Relaxed structures from a DFT study of the etch step (*Si)SiBr3 + *Si-Br → *Si-*Si + SiBr4(g), where the two that stay were already bonded before the step (SiBr4 leaving, with a neighbour's Br; once the site has reacted with 2 HBr) on Si(100)-(2×1), with one Br on each dimer atom

They can include metastable forms and reference structures, such as a clean host or a free molecule. Learned potentials proposed many of the starting structures, and made any amorphous part.

A slab (Br6H18Si55), relaxed in r2SCAN+rVV10 with the first 32 atoms held:
79
Lattice="10.8715 0 0 0 10.8715 0 0 0 27.5" pbc="T T F"
H 0.806 0.806 6.004
H 6.24 0.804 6
H 1.912 1.912 6.004
H 7.35 1.914 6
H 3.524 3.524 6.004
H 8.958 3.522 6
H 4.63 4.63 6.004
H 10.067 4.632 6
H 0.804 6.24 6
H 6.242 6.242 6.004
H 7.348 7.348 6.004
H 1.914 7.35 6
H 3.522 8.958 6
H 8.959 8.959 6.004
H 4.632 10.067 6
H 10.066 10.066 6.004
Si 0 0 6.927
Si 5.436 0 6.927
Si 2.718 2.718 6.927
Si 8.154 2.718 6.927
Si 0 5.436 6.927
Si 5.436 5.436 6.927
Si 2.718 8.154 6.927
Si 8.154 8.154 6.927
Si 4.077 1.359 8.286
Si 9.513 1.359 8.286
Si 1.359 4.077 8.286
Si 6.795 4.077 8.286
Si 4.077 6.795 8.286
Si 9.513 6.795 8.286
Si 1.359 9.513 8.286
Si 6.795 9.513 8.286
Si 8.134 0.018 9.646
Si 5.471 2.686 9.645
Si 10.857 2.736 9.638
Si 8.154 5.426 9.643
Si 2.695 5.46 9.634
Si 0.02 8.131 9.648
Si 5.418 8.172 9.638
Si 2.74 10.861 9.647
Si 1.363 1.376 10.947
Si 4.095 4.093 10.895
Si 9.515 9.517 10.932
Si 9.484 4.052 11.043
Si 6.776 6.8 10.951
Si 6.803 1.347 11.095
Si 1.37 6.794 11.076
Si 4.101 9.525 11.057
Si 10.852 0.03 12.259
Si 2.797 2.742 12.253
Si 5.406 5.427 12.268
Si 8.146 8.166 12.258
Si 10.842 5.417 12.425
Si 2.734 8.193 12.436
Si 8.174 2.694 12.493
Si 5.453 10.85 12.499
Si 1.069 3.636 13.486
Si 4.007 1.393 13.733
Si 6.739 4.132 13.704
Si 4.123 6.775 13.705
Si 9.439 6.829 13.691
Si 1.319 9.611 13.683
Si 9.611 1.307 13.801
Si 6.887 9.443 13.801
H 3.255 5.915 14.567
Si 2.149 0.569 14.93
Si 7.656 5.918 14.929
Si 10.46 8.577 14.858
Si 5.173 2.971 15.003
Si 5.936 7.623 14.955
Si 8.761 10.293 15.002
Si 0.437 2.256 15.169
H 4.197 3.937 15.576
Br 6.203 1.943 16.674
Br 0.338 7.837 16.825
Br 2.757 0.016 17.011
Br 8.206 5.332 17.003
Br 5.37 8.065 17.06
Br 8.637 10.53 17.218

A slab (Br6H18Si55), relaxed in r2SCAN+rVV10 with the first 32 atoms held:
79
Lattice="10.8715 0 0 0 10.8715 0 0 0 27.5" pbc="T T F"
H 0.806 0.806 6.004
H 6.24 0.804 6
H 1.912 1.912 6.004
H 7.349 1.914 6
H 3.524 3.524 6.004
H 8.958 3.522 6
H 4.63 4.63 6.004
H 10.067 4.632 6
H 0.804 6.24 6
H 6.242 6.242 6.004
H 1.914 7.349 6
H 7.348 7.348 6.004
H 3.522 8.958 6
H 8.959 8.959 6.004
H 4.632 10.067 6
H 10.066 10.066 6.004
Si 0 0 6.927
Si 5.436 0 6.927
Si 2.718 2.718 6.927
Si 8.154 2.718 6.927
Si 0 5.436 6.927
Si 5.436 5.436 6.927
Si 2.718 8.154 6.927
Si 8.154 8.154 6.927
Si 4.077 1.359 8.286
Si 9.513 1.359 8.286
Si 1.359 4.077 8.286
Si 6.795 4.077 8.286
Si 4.077 6.795 8.286
Si 9.513 6.795 8.286
Si 1.359 9.513 8.286
Si 6.795 9.513 8.286
Si 8.134 0.024 9.641
Si 5.453 2.697 9.643
Si 10.861 2.73 9.64
Si 8.162 5.414 9.649
Si 2.697 5.458 9.639
Si 0.022 8.139 9.645
Si 5.423 8.169 9.636
Si 2.736 10.86 9.645
Si 1.387 1.391 10.948
Si 4.073 4.078 10.924
Si 6.78 6.795 10.949
Si 9.515 9.528 10.932
Si 6.793 1.355 11.071
Si 9.509 4.056 11.054
Si 1.356 6.794 11.067
Si 4.105 9.524 11.052
Si 0.001 0.039 12.267
Si 2.73 2.756 12.301
Si 5.4 5.428 12.268
Si 8.154 8.163 12.255
Si 10.866 5.399 12.429
Si 2.748 8.17 12.42
Si 8.148 2.708 12.468
Si 5.471 10.852 12.484
Si 4.051 1.415 13.707
Si 1.454 4.105 13.745
Si 6.739 4.149 13.707
Si 4.148 6.79 13.717
Si 9.459 6.822 13.669
Si 1.336 9.579 13.671
Si 9.474 1.249 13.807
Si 6.9 9.445 13.792
Si 0.59 2.178 14.444
H 3.311 5.964 14.636
Si 2.228 0.518 14.878
Si 7.671 5.936 14.923
Si 5.952 7.645 14.946
Si 10.486 8.547 14.859
Si 5.2 2.968 15.017
Si 8.764 10.227 15.033
H 4.253 3.909 15.669
Br 6.278 1.85 16.606
Br 0.396 7.802 16.812
Br 8.2 5.351 17.008
Br 5.335 8.146 17.027
Br 2.545 0.229 17.063
Br 8.65 10.453 17.252
